Relaxed structures: Fm-3m Rb2Te(111) on Fm-3m CaF2(111)

3 cells of Rb2Te(111) on 7 of CaF2(111), with [1-21] along [2-31]; the film is strained by −2.3% and −2.3% in the plane and +2.1% along its normal. The learned potential PET-MAD placed the film on the substrate, for up to three pairs of terminations. DFT then relaxed up to 6 Å on each side of the interface, with the rest of the substrate held and the rest of the film rigid, and the same atoms of each slab alone.

The interface (42 Ca, 84 F, 24 Rb and 12 Te atoms), relaxed in r2SCAN+rVV10:
162
Lattice="-1.9187 9.9698 0 -7.6747 -6.6465 0 0 0 51.2" pbc="T T F"
F -5.752 -3.321 6.819
F -7.67 0.002 6.819
F -3.833 0.002 6.819
F -9.589 3.325 6.819
F -5.752 3.325 6.819
F -1.914 3.325 6.819
F -3.833 6.649 6.819
Ca -7.673 -2.217 7.628
Ca -3.835 -2.217 7.628
Ca -5.754 1.106 7.628
Ca -1.917 1.106 7.628
Ca -7.673 4.429 7.628
Ca -3.835 4.429 7.628
Ca -1.917 7.753 7.628
F -7.67 -4.431 8.419
F -5.752 -1.108 8.419
F -1.914 -1.108 8.419
F -7.67 2.216 8.419
F -3.833 2.216 8.419
F -5.752 5.539 8.419
F -1.914 5.539 8.419
F -7.674 -2.216 9.961
F -3.837 -2.216 9.961
F -5.756 1.107 9.961
F -1.918 1.107 9.961
F -7.674 4.431 9.961
F -3.837 4.43 9.961
F -1.918 7.754 9.961
Ca -7.678 -4.432 10.745
Ca -5.76 -1.108 10.745
Ca -1.922 -1.108 10.745
Ca -7.678 2.215 10.745
Ca -3.841 2.215 10.745
Ca -5.76 5.538 10.745
Ca -1.922 5.538 10.745
F -5.756 -3.325 11.533
F -7.675 -0.002 11.533
F -3.837 -0.002 11.533
F -5.756 3.322 11.533
F -1.919 3.322 11.533
F -3.837 6.645 11.533
F -1.919 9.968 11.533
F -7.675 -4.431 13.105
F -5.756 -1.108 13.105
F -1.919 -1.108 13.105
F -7.675 2.216 13.105
F -3.837 2.216 13.105
F -5.756 5.539 13.105
F -1.919 5.539 13.105
Ca -5.756 -3.323 13.888
Ca -7.675 0 13.888
Ca -3.837 0 13.888
Ca 0 0 13.888
Ca -5.756 3.323 13.888
Ca -1.919 3.323 13.888
Ca -3.837 6.646 13.888
F -7.675 -2.216 14.671
F -3.837 -2.216 14.671
F -5.756 1.108 14.671
F -1.919 1.108 14.671
F -7.675 4.431 14.671
F -3.837 4.431 14.671
F -1.919 7.754 14.671
F -5.756 -3.323 16.238
F -7.675 0 16.238
F -3.837 0 16.238
F 0 0 16.238
F -5.756 3.323 16.238
F -1.919 3.323 16.238
F -3.837 6.646 16.238
Ca -7.675 -2.216 17.021
Ca -3.837 -2.216 17.021
Ca -5.756 1.108 17.021
Ca -1.919 1.108 17.021
Ca -7.675 4.431 17.021
Ca -3.837 4.431 17.021
Ca -1.919 7.754 17.021
F -7.675 -4.431 17.804
F -5.756 -1.108 17.804
F -1.919 -1.108 17.804
F -7.675 2.216 17.804
F -3.837 2.216 17.804
F -5.756 5.539 17.804
F -1.919 5.539 17.804
F -7.678 -2.211 19.373
F -3.833 -2.21 19.372
F -5.758 1.103 19.373
F -1.919 1.108 19.375
F -7.682 4.432 19.372
F -3.835 4.424 19.372
F -1.913 7.755 19.373
Ca -5.757 5.538 20.117
Ca -7.688 -4.43 20.165
Ca -5.755 -1.093 20.158
Ca -1.911 -1.098 20.165
Ca -7.689 2.209 20.159
Ca -3.833 2.204 20.165
Ca -1.907 5.53 20.158
F -5.765 -3.306 20.917
F -5.768 3.307 20.917
F -3.818 6.644 20.916
F -7.666 -6.637 20.961
F -7.675 0 20.967
F -3.834 -0.013 20.961
F -1.932 3.326 20.961
F -5.757 5.538 22.407
F -7.697 -4.413 22.502
F -5.762 -1.076 22.518
F -1.892 -1.099 22.5
F -7.7 2.195 22.52
F -3.844 2.188 22.501
F -1.888 5.527 22.518
Ca -5.725 -3.308 23.212
Ca -5.785 3.344 23.213
Ca -3.841 6.611 23.21
Ca -7.664 -6.625 23.34
Ca -7.675 -0.001 23.337
Ca -3.824 -0.021 23.338
Ca -1.944 3.322 23.339
F -3.791 -2.267 24.001
F -3.905 4.418 24.003
F -7.655 4.497 24.006
F -7.627 -2.251 24.13
F -1.92 1.108 24.122
F -5.748 1.166 24.131
F -1.974 7.729 24.13
Rb -7.046 -3.351 26.749
Rb -5.098 2.189 26.755
Rb -3.197 7.75 26.752
Te -4.486 -1.114 27.917
Te -8.321 3.287 27.916
Te -2.539 4.412 27.917
Rb -5.756 5.516 29.235
Rb -7.673 -0.021 29.257
Rb -1.917 1.086 29.251
Rb -4.486 -1.121 31.654
Rb -8.323 3.31 31.654
Rb -2.567 4.418 31.654
Te -7.686 -0.013 32.946
Te -1.93 1.095 32.946
Te -5.767 5.526 32.946
Rb -7.046 -3.336 34.238
Rb -5.128 2.202 34.238
Rb -3.209 7.741 34.238
Rb -7.684 -0.013 36.658
Rb -1.928 1.095 36.658
Rb -5.765 5.526 36.658
Te -7.046 -3.336 37.95
Te -5.127 2.202 37.95
Te -3.209 7.741 37.95
Rb -4.488 -1.121 39.241
Rb -8.325 3.31 39.241
Rb -2.569 4.418 39.241
Rb -7.052 -3.341 41.637
Rb -5.133 2.198 41.637
Rb -3.214 7.737 41.637
Te -4.494 -1.121 42.971
Te -8.332 3.31 42.971
Te -2.576 4.418 42.971
Rb -7.692 -0.014 44.24
Rb -1.936 1.094 44.24
Rb -5.774 5.525 44.24

The strained slab of Fm-3m Rb2Te(111) alone (24 Rb and 12 Te atoms), relaxed in r2SCAN+rVV10:
36
Lattice="-1.9187 9.9698 0 -7.6747 -6.6465 0 0 0 30.72" pbc="T T F"
Rb -7.055 -3.328 6.566
Rb -5.136 2.211 6.566
Rb -3.217 7.75 6.566
Te -4.499 -1.114 7.84
Te -8.336 3.317 7.84
Te -2.58 4.425 7.84
Rb -7.695 -0.009 9.174
Rb -1.939 1.099 9.174
Rb -5.777 5.53 9.174
Rb -4.493 -1.118 11.568
Rb -8.331 3.313 11.568
Rb -2.575 4.421 11.568
Te -7.693 -0.01 12.86
Te -1.937 1.098 12.86
Te -5.774 5.529 12.86
Rb -7.054 -3.333 14.151
Rb -5.135 2.205 14.151
Rb -3.216 7.744 14.151
Rb -7.691 -0.01 16.572
Rb -1.935 1.098 16.572
Rb -5.773 5.529 16.572
Te -7.054 -3.333 17.863
Te -5.135 2.206 17.863
Te -3.216 7.744 17.863
Rb -4.495 -1.118 19.155
Rb -8.333 3.313 19.155
Rb -2.577 4.421 19.155
Rb -7.059 -3.337 21.551
Rb -5.141 2.201 21.551
Rb -3.222 7.74 21.551
Te -4.502 -1.118 22.885
Te -8.339 3.313 22.885
Te -2.583 4.421 22.885
Rb -7.7 -0.011 24.154
Rb -1.944 1.097 24.154
Rb -5.781 5.528 24.154
